Relaxed point defects in YZr3N4 (Pm-3m)

Each is one defect in a periodic cell, named by the atoms that it adds and removes. Nearby atoms may have rearranged, and its site needn't be the most stable one. Unless it was free, the lattice is the bulk crystal's, which may come from another functional.

One interstitial Mg atom (MgN32Y8Zr24), relaxed in r2SCAN with the lattice free:
65
Lattice="9.378 -0.0011 -0.0011 -0.0011 9.378 -0.0011 -0.0011 -0.0011 9.378" pbc="T T T"
N 2.3 0.011 0.008
Y 4.655 0.006 0.004
N 6.975 0.016 0.013
N 0.013 2.298 0.008
Zr 7.016 2.34 0.024
Y 0.009 4.652 0.004
N 0.019 6.972 0.013
Zr 2.342 7.013 0.024
Mg 1.259 1.256 1.253
N 0.013 0.011 2.295
Zr 7.016 0.027 2.337
N 6.902 2.329 2.326
N 4.67 4.668 2.332
N 2.331 6.9 2.326
Zr 0.03 7.013 2.337
N 7.05 7.048 2.344
N 2.394 2.392 2.389
Zr 4.725 2.357 2.354
Zr 2.359 4.723 2.354
Zr 7.008 4.663 2.363
N 9.365 4.744 2.362
Zr 4.665 7.006 2.363
N 4.747 9.362 2.362
Zr 9.054 2.556 2.553
Zr 2.558 9.052 2.553
Y 0.009 0.006 4.649
N 4.67 2.335 4.665
Zr 2.359 2.357 4.72
Zr 7.008 2.366 4.66
N 9.365 2.365 4.741
N 2.337 4.668 4.665
Y 4.69 4.687 4.684
N 7.01 4.732 4.729
Y 9.362 4.718 4.716
Zr 2.368 7.006 4.66
N 4.734 7.008 4.729
Zr 7.038 7.036 4.73
N 9.375 7.039 4.678
N 2.368 9.362 4.741
Y 4.721 9.36 4.716
N 7.041 9.372 4.678
N 2.331 2.329 6.897
N 0.019 0.016 6.969
Zr 2.342 0.027 7.01
Zr 0.03 2.34 7.01
N 7.05 2.347 7.045
Zr 4.665 2.366 7.003
Zr 2.368 4.663 7.003
N 4.734 4.732 7.005
Zr 7.038 4.733 7.033
N 9.375 4.681 7.036
N 2.35 7.048 7.045
Zr 4.736 7.036 7.033
N 7.005 7.003 7
Zr 9.321 7.016 7.013
Zr 7.018 9.319 7.013
N 4.684 9.372 7.036
Zr 2.558 2.556 9.049
Y 9.223 9.22 9.217
Zr 7.018 7.016 9.316
N 4.747 2.365 9.359
N 2.368 4.744 9.359
Y 4.721 4.718 9.357
N 7.041 4.681 9.369
N 4.684 7.039 9.369
